Relaxed point defects in Zr2ON2 (C2/m)

Each is one defect in a periodic cell, named by the atoms that it adds and removes. Nearby atoms may have rearranged, and its site needn't be the most stable one. Unless it was free, the lattice is the bulk crystal's, which may come from another functional.

Ge in place of one N atom (GeN29O15Zr30, charge -1, atomic moments summing to 1.3 μB), loosely relaxed in r2SCAN:
75
Lattice="5.3525 1.648 8.1054 1.4865 6.5918 -8.0992 -6.839 8.2398 -0.0062" pbc="T T T"
Zr -2.847 11.55 -6.971
Zr 0.825 8.21 -6.548
N -3.95 13.214 -5.786
N 0.05 6.62 -5.444
N 0.484 9.826 -5.325
O -2.154 8.362 -4.975
O -1.864 11.488 -5.012
Zr -4.331 11.615 -4.249
Zr -1.576 6.589 -3.974
Zr 3.427 6.587 -3.973
Zr -1.058 9.85 -3.833
Zr -0.916 13.07 -3.809
Ge 0.961 6.639 -3.68
O 3.692 8.443 -3.092
O -3.501 9.937 -3.067
O -3.177 12.99 -3.079
N 0.969 3.323 -2.781
N 0.971 9.896 -2.762
N -1.385 14.825 -2.415
N -1.411 4.95 -2.284
N -1.426 8.246 -2.288
N -1.258 11.455 -2.295
Zr 0.639 4.989 -1.568
Zr 0.61 8.218 -1.553
Zr -6.082 9.968 -1.548
Zr 0.716 11.478 -1.497
Zr -2.493 6.59 -1.058
Zr -2.521 9.873 -1.099
Zr 4.392 8.261 -0.998
Zr -2.428 13.171 -1.018
N 2.398 4.92 -0.322
N -4.455 6.579 -0.303
N 2.402 8.239 -0.342
N -4.437 9.893 -0.264
N 2.408 11.56 -0.247
O -0.044 3.288 -0.01
O -0.006 6.602 0.002
O 6.812 8.206 0.039
O 0.069 9.866 0.045
O -0.113 13.232 -0.02
N -2.414 4.958 0.31
N 4.416 6.588 0.328
N -2.415 8.238 0.291
N 4.411 9.895 0.334
N -2.399 11.51 0.27
Zr 2.423 6.575 1.01
Zr 2.402 9.885 1.036
Zr 2.504 3.284 1.119
Zr -4.38 8.237 1.09
Zr -0.704 4.873 1.531
Zr 6.158 6.639 1.597
Zr -0.741 8.225 1.565
Zr -0.782 11.593 1.608
N 1.414 1.632 2.317
N 1.293 4.841 2.308
N 1.319 8.222 2.311
N 1.241 11.626 2.314
N -0.905 6.531 2.785
N -0.906 9.896 2.795
N -0.993 13.26 2.798
O 3.608 3.323 3.037
O -3.145 8.228 2.981
O 3.227 6.474 3.116
Zr 1.02 6.508 3.83
Zr 1.007 9.951 3.837
Zr 0.998 3.202 3.874
Zr 4.277 4.976 4.289
Zr -2.411 9.984 4.305
O 1.917 4.879 5.02
O 1.797 8.231 5.02
N -0.512 6.564 5.369
N -0.517 9.902 5.375
N 4.106 3.366 5.833
Zr -0.793 8.228 6.593
Zr 2.873 4.954 7.051

Ge in place of one N atom (GeN29O15Zr30, charge +1), loosely relaxed in r2SCAN:
75
Lattice="5.3525 1.648 8.1054 1.4865 6.5918 -8.0992 -6.839 8.2398 -0.0062" pbc="T T T"
Zr -2.811 11.551 -6.956
Zr 0.821 8.14 -6.493
N -3.944 13.19 -5.747
N 0.117 6.507 -5.343
N 0.516 9.739 -5.275
O -1.606 11.498 -5.139
O -2.122 8.355 -4.987
Zr -4.386 11.609 -4.219
Zr -1.582 6.59 -3.988
Zr -3.37 14.777 -4.028
Zr -1.04 9.844 -3.816
Zr -0.878 13.069 -3.794
Ge 0.977 6.766 -3.634
O 3.657 8.344 -3.061
O -3.501 9.965 -3.082
O -3.195 12.992 -3.079
N 0.925 3.364 -2.741
N 0.974 9.93 -2.736
N -1.4 4.981 -2.358
N -1.365 14.816 -2.441
N -1.431 8.256 -2.291
N -1.255 11.474 -2.312
Zr -6.094 9.933 -1.552
Zr 0.586 8.286 -1.518
Zr 0.73 11.506 -1.491
Zr 0.544 4.877 -1.425
Zr -2.511 6.611 -1.082
Zr -2.527 9.897 -1.098
Zr 4.423 8.266 -0.991
Zr -2.416 13.164 -1.003
N 2.401 4.945 -0.362
N 2.415 8.25 -0.381
N -4.457 6.571 -0.29
N -4.445 9.908 -0.284
N 2.417 11.564 -0.231
O -0.041 3.318 -0.008
O 0.045 6.644 -0.047
O 6.813 8.213 0.033
O 0.051 9.889 0.012
O -0.121 13.242 -0.024
N -2.374 4.961 0.236
N 4.414 6.599 0.327
N -2.413 8.247 0.266
N -2.412 11.524 0.288
N 4.436 9.895 0.352
Zr 2.391 6.588 0.976
Zr -4.378 8.254 1.047
Zr 2.42 9.88 1.038
Zr 2.468 3.294 1.123
Zr 6.174 6.576 1.558
Zr -0.759 8.236 1.58
Zr -0.743 11.583 1.577
Zr -0.854 4.837 1.673
N 1.416 1.6 2.29
N 1.218 4.83 2.298
N 1.32 8.252 2.289
N 1.273 11.655 2.326
N -0.88 6.576 2.8
N -0.907 9.927 2.785
N -1.013 13.234 2.799
O -3.143 8.244 2.936
O 3.492 3.311 3.074
O 3.197 6.478 3.085
Zr 1.035 6.496 3.81
Zr 1.017 9.96 3.829
Zr 1.014 3.159 3.89
Zr 4.233 4.975 4.274
Zr -2.411 9.995 4.292
O 1.923 4.878 5.02
O 1.79 8.25 5.006
N -0.494 6.569 5.368
N -0.517 9.911 5.354
N 4.093 3.345 5.819
Zr -0.762 8.231 6.566
Zr 2.854 4.935 7.043

Ge in place of one N atom (GeN29O15Zr30, charge +3), loosely relaxed in r2SCAN:
75
Lattice="5.3525 1.648 8.1054 1.4865 6.5918 -8.0992 -6.839 8.2398 -0.0062" pbc="T T T"
Zr -2.829 11.527 -7.005
Zr 0.767 8.194 -6.497
N -3.979 13.146 -5.835
N 0.562 9.778 -5.239
O -1.581 11.492 -5.227
N 0.633 6.571 -5.065
O -1.998 8.252 -5.109
Zr 2.776 6.586 -4.388
Zr -4.367 11.544 -4.191
Zr -1.269 6.601 -4.014
Zr -1.022 9.856 -3.846
Zr -1.061 13.173 -3.831
O -3.252 13.083 -3.264
O 3.558 8.294 -3.243
O -3.4 9.91 -3.139
N 0.95 3.375 -2.673
N 0.987 9.841 -2.693
N -1.276 5.06 -2.466
N -1.265 8.125 -2.487
N -1.247 14.843 -2.358
N -1.29 11.512 -2.346
Ge 2.384 6.556 -1.701
Zr -6.152 9.86 -1.576
Zr 0.71 11.58 -1.56
Zr 0.417 8.42 -1.323
Zr 0.342 4.774 -1.217
Zr -2.451 6.585 -1.134
Zr -2.581 9.984 -1.121
Zr 4.487 8.164 -1.047
Zr -2.339 13.249 -1.038
N 2.352 5.06 -0.414
N 2.368 8.093 -0.432
N -4.384 6.568 -0.299
N -4.465 9.907 -0.315
N 2.37 11.53 -0.253
O -0.114 13.193 -0.058
O -0.189 6.608 -0.019
O 6.768 8.216 -0.021
O 0.028 3.228 0.112
N -2.334 4.875 0.144
N -2.363 8.305 0.147
O 0.071 9.918 0.064
N 4.385 9.844 0.306
N -2.472 11.556 0.273
N 4.445 6.592 0.424
Zr -4.314 8.244 0.971
Zr 2.404 9.865 1.033
Zr 2.404 3.303 1.074
Zr 2.445 6.573 1.17
Zr 6.163 6.607 1.621
Zr -0.806 8.252 1.616
Zr -0.747 11.578 1.55
Zr -0.947 4.923 1.73
N 1.342 1.624 2.238
N 1.272 8.237 2.246
N 1.203 4.949 2.278
N 1.286 11.594 2.315
N -0.973 6.65 2.841
N -0.989 9.937 2.775
N -0.986 13.207 2.818
O -3.385 8.25 2.996
O 3.38 3.359 3.054
O 3.323 6.56 3.078
Zr 1.033 9.924 3.814
Zr 1.08 3.292 3.88
Zr 1.017 6.594 3.851
Zr -2.57 9.931 4.227
Zr 4.298 4.967 4.27
O 1.915 4.958 5.006
O 1.897 8.263 4.951
N -0.495 6.595 5.333
N -0.493 9.913 5.302
N 4.036 3.31 5.78
Zr -0.736 8.254 6.531
Zr 2.763 4.845 7.013

Ge in place of one N atom (GeN29O15Zr30, atomic moments summing to 0.6 μB), loosely relaxed in r2SCAN:
75
Lattice="5.3525 1.648 8.1054 1.4865 6.5918 -8.0992 -6.839 8.2398 -0.0062" pbc="T T T"
Zr -2.842 11.549 -6.969
Zr 0.82 8.207 -6.546
N -3.948 13.222 -5.779
N 0.061 6.605 -5.456
N 0.483 9.824 -5.326
O -2.147 8.366 -4.982
O -1.861 11.504 -5.011
Zr -4.339 11.621 -4.249
Zr -1.593 6.59 -4.003
Zr 3.438 6.577 -4
Zr -1.065 9.858 -3.841
Zr -0.903 13.066 -3.808
Ge 0.943 6.666 -3.694
O 3.653 8.392 -3.069
O -3.495 9.941 -3.075
O -3.223 13.027 -3.05
N 0.959 3.318 -2.779
N 0.959 9.914 -2.758
N -1.376 14.821 -2.439
N -1.4 4.961 -2.296
N -1.425 8.238 -2.294
N -1.265 11.472 -2.305
Zr 0.648 4.98 -1.593
Zr 0.604 8.244 -1.563
Zr -6.088 9.964 -1.546
Zr 0.712 11.491 -1.491
Zr -2.487 6.588 -1.069
Zr -2.523 9.874 -1.106
Zr 4.41 8.273 -0.99
Zr -2.413 13.16 -1.008
N 2.41 8.242 -0.362
N 2.405 4.921 -0.337
N -4.451 6.574 -0.304
N -4.436 9.896 -0.274
N 2.408 11.564 -0.251
O -0.037 3.291 -0.015
O 0.007 6.602 -0.014
O 6.815 8.212 0.032
O 0.074 9.861 0.038
O -0.12 13.239 -0.028
N -2.408 4.953 0.301
N 4.417 6.593 0.316
N -2.409 8.24 0.278
N 4.411 9.9 0.333
N -2.396 11.507 0.269
Zr 2.42 6.577 0.983
Zr 2.394 9.884 1.024
Zr 2.498 3.284 1.116
Zr -4.379 8.241 1.057
Zr -0.705 4.871 1.535
Zr 6.165 6.63 1.579
Zr -0.741 8.219 1.565
Zr -0.79 11.587 1.619
N 1.416 1.623 2.316
N 1.291 4.831 2.306
N 1.329 8.22 2.306
N 1.237 11.629 2.311
N -0.903 6.528 2.781
N -0.903 9.888 2.798
N -0.994 13.264 2.797
O 3.619 3.309 3.03
O -3.168 8.23 2.957
O 3.231 6.467 3.111
Zr 1.028 6.498 3.823
Zr 1.011 9.955 3.835
Zr 0.988 3.185 3.88
Zr 4.265 4.966 4.278
Zr -2.397 9.986 4.305
O 1.924 4.869 5.011
O 1.791 8.229 5.015
N -0.507 6.562 5.364
N -0.516 9.906 5.371
N 4.099 3.35 5.821
Zr -0.773 8.226 6.583
Zr 2.869 4.956 7.05

Ge in place of one N atom (GeN29O15Zr30, charge +2, atomic moments summing to 0.6 μB), loosely relaxed in r2SCAN:
75
Lattice="5.3525 1.648 8.1054 1.4865 6.5918 -8.0992 -6.839 8.2398 -0.0062" pbc="T T T"
Zr -2.814 11.549 -6.955
Zr 0.849 8.17 -6.527
N -3.933 13.195 -5.76
N 0.14 6.572 -5.31
N 0.54 9.708 -5.25
O -1.55 11.486 -5.166
O -2.138 8.356 -5.003
Zr -4.4 11.634 -4.206
Zr -3.334 14.805 -4.055
Zr -1.589 6.589 -4.01
Zr -1.029 9.822 -3.815
Zr -0.874 13.06 -3.79
Ge 1.008 6.566 -3.609
O 3.628 8.348 -3.063
O -3.515 9.976 -3.067
O -3.19 13.015 -3.086
N 0.922 3.381 -2.722
N 0.995 9.837 -2.725
N -1.372 14.828 -2.464
N -1.418 4.975 -2.356
N -1.395 8.221 -2.356
N -1.231 11.457 -2.327
Zr -6.074 9.927 -1.569
Zr 0.767 11.496 -1.533
Zr 0.541 8.32 -1.413
Zr 0.484 4.855 -1.34
Zr -2.521 6.59 -1.105
Zr -2.537 9.908 -1.11
Zr 4.41 8.266 -0.997
Zr -2.414 13.17 -1.01
N 2.396 4.942 -0.366
N 2.412 8.238 -0.372
N -4.455 6.561 -0.299
N -4.447 9.917 -0.269
N 2.401 11.555 -0.218
O -0.035 3.294 0.012
O 0.048 6.626 -0.034
O 0.052 9.856 0.004
O -0.122 13.242 -0.032
O -0.004 16.442 0.03
N -2.367 4.949 0.225
N -2.402 8.245 0.218
N 4.42 6.598 0.322
N 4.434 9.888 0.347
N -2.404 11.52 0.276
Zr 2.384 6.581 0.978
Zr -4.38 8.244 1.028
Zr 2.423 9.874 1.046
Zr 2.483 3.304 1.111
Zr 6.173 6.607 1.564
Zr -0.833 8.26 1.634
Zr -0.72 11.626 1.56
Zr -0.901 4.84 1.71
N 1.417 1.589 2.324
N 1.196 4.841 2.302
N 1.285 8.258 2.298
N 1.275 11.683 2.339
N -0.889 6.581 2.811
N -0.916 9.981 2.784
N -1.019 13.259 2.797
O -3.096 8.248 2.896
O 3.458 3.338 3.089
O 3.196 6.484 3.075
Zr 1.024 6.517 3.799
Zr 1.011 9.977 3.822
Zr 1.059 3.205 3.865
Zr 4.242 4.991 4.283
Zr -2.401 10.019 4.294
O 1.896 4.889 5.038
O 1.792 8.255 4.999
N -0.491 6.565 5.363
N -0.512 9.905 5.351
N 4.1 3.347 5.816
Zr -0.767 8.229 6.565
Zr 2.828 4.922 7.037
